Relaxed surfaces of KIr2As2 (I4/mmm)

Miller indices refer to the conventional cell with roughly a = 4.0 Å, c = 13.0 Å. A slab's termination, or an adsorbate's site, needn't be the most stable one. Unless it was free, the lattice is the bulk crystal's, which may come from another functional.

A (001) slab with C added as an adsorbate (8 As, 1 C, 8 Ir and 4 K atoms), relaxed in r2SCAN with the first 13 atoms held:
21
Lattice="5.69 0 0 0 5.69 0 0 0 28.9373" pbc="T T F"
K 0 0 6.876
As 2.845 0 8.464
As 0 2.845 8.464
Ir 1.423 1.423 9.859
Ir 4.267 1.423 9.859
Ir 1.423 4.267 9.859
Ir 4.267 4.267 9.859
As 0 0 11.242
As 2.845 2.845 11.241
K 2.845 0 13.219
K 0 2.845 13.219
As 0 0 15.196
As 2.845 2.845 15.195
Ir 1.448 1.391 16.606
Ir 1.448 4.299 16.606
Ir 4.231 1.39 16.677
Ir 4.231 4.3 16.677
C 2.674 0 17.425
As 0.031 2.845 17.988
As 3.968 0 18.868
K 2.745 2.845 19.643

A (001) slab (8 As, 8 Ir and 4 K atoms), relaxed in r2SCAN with the first 13 atoms held:
20
Lattice="5.69 0 0 0 5.69 0 0 0 28.9373" pbc="T T F"
K 0 0 6.876
As 2.845 0 8.464
As 0 2.845 8.464
Ir 1.423 1.423 9.859
Ir 4.267 1.423 9.859
Ir 1.423 4.267 9.859
Ir 4.267 4.267 9.859
As 0 0 11.242
As 2.845 2.845 11.241
K 2.845 0 13.219
K 0 2.845 13.219
As 0 0 15.196
As 2.845 2.845 15.195
Ir 1.423 1.422 16.578
Ir 4.268 1.423 16.578
Ir 1.423 4.268 16.578
Ir 4.268 4.267 16.578
As 2.847 0 17.974
As 0.002 2.845 17.974
K 2.848 2.845 19.57

A (001) slab with CH3 added as an adsorbate (8 As, 1 C, 3 H, 8 Ir and 4 K atoms), relaxed in r2SCAN with the first 13 atoms held:
24
Lattice="5.69 0 0 0 5.69 0 0 0 28.9373" pbc="T T F"
K 0 0 6.876
As 2.845 0 8.464
As 0 2.845 8.464
Ir 1.423 1.423 9.859
Ir 4.267 1.423 9.859
Ir 1.423 4.267 9.859
Ir 4.267 4.267 9.859
As 0 0 11.242
As 2.845 2.845 11.241
K 2.845 0 13.219
K 0 2.845 13.219
As 0 0 15.196
As 2.845 2.845 15.195
Ir 1.402 1.453 16.597
Ir 4.288 1.453 16.597
Ir 1.416 4.273 16.585
Ir 4.274 4.273 16.585
As 2.845 0.005 17.945
As 0 2.912 18.016
K 2.845 2.759 19.608
C 0 3.707 20.168
H 0.87 4.361 20.26
H 4.82 4.361 20.26
H 0 2.936 20.946

A (001) slab (8 As, 8 Ir and 4 K atoms), relaxed in HSE06+D4 with the first 13 atoms held:
20
Lattice="5.69 0 0 0 5.69 0 0 0 28.9373" pbc="T T F"
K 0 0 6.876
As 2.845 0 8.464
As 0 2.845 8.464
Ir 1.423 1.423 9.859
Ir 4.267 1.423 9.859
Ir 1.423 4.267 9.859
Ir 4.267 4.267 9.859
As 0 0 11.242
As 2.845 2.845 11.241
K 2.845 0 13.219
K 0 2.845 13.219
As 0 0 15.196
As 2.845 2.845 15.195
Ir 1.422 1.422 16.546
Ir 4.268 1.422 16.546
Ir 1.422 4.268 16.546
Ir 4.268 4.268 16.546
As 2.845 0 17.92
As 0 2.845 17.92
K 2.845 2.845 19.475

A (001) slab with C added as an adsorbate (8 As, 1 C, 8 Ir and 4 K atoms), relaxed in HSE06+D4 with the first 13 atoms held:
21
Lattice="5.69 0 0 0 5.69 0 0 0 28.9373" pbc="T T F"
K 0 0 6.876
As 2.845 0 8.464
As 0 2.845 8.464
Ir 1.423 1.423 9.859
Ir 4.267 1.423 9.859
Ir 1.423 4.267 9.859
Ir 4.267 4.267 9.859
As 0 0 11.242
As 2.845 2.845 11.241
K 2.845 0 13.219
K 0 2.845 13.219
As 0 0 15.196
As 2.845 2.845 15.195
Ir 1.445 1.387 16.587
Ir 4.227 1.388 16.646
Ir 1.445 4.303 16.587
Ir 4.227 4.302 16.646
C 2.677 0 17.38
As 0.02 2.845 17.942
As 3.961 0 18.815
K 2.737 2.845 19.588

A (001) slab with CH3 added as an adsorbate (8 As, 1 C, 3 H, 8 Ir and 4 K atoms), relaxed in HSE06+D4 with the first 13 atoms held:
24
Lattice="5.69 0 0 0 5.69 0 0 0 28.9373" pbc="T T F"
K 0 0 6.876
As 2.845 0 8.464
As 0 2.845 8.464
Ir 1.423 1.423 9.859
Ir 4.267 1.423 9.859
Ir 1.423 4.267 9.859
Ir 4.267 4.267 9.859
As 0 0 11.242
As 2.845 2.845 11.241
K 2.845 0 13.219
K 0 2.845 13.219
As 0 0 15.196
As 2.845 2.845 15.195
Ir 1.412 1.42 16.552
Ir 4.279 1.421 16.552
Ir 1.401 4.234 16.587
Ir 4.289 4.234 16.587
As 2.845 0.013 17.89
As 0.001 2.778 17.959
K 2.846 2.973 19.509
C 0.005 1.996 19.943
H 0.872 1.335 20.016
H 4.823 1.342 20.025
H 0.012 2.752 20.736
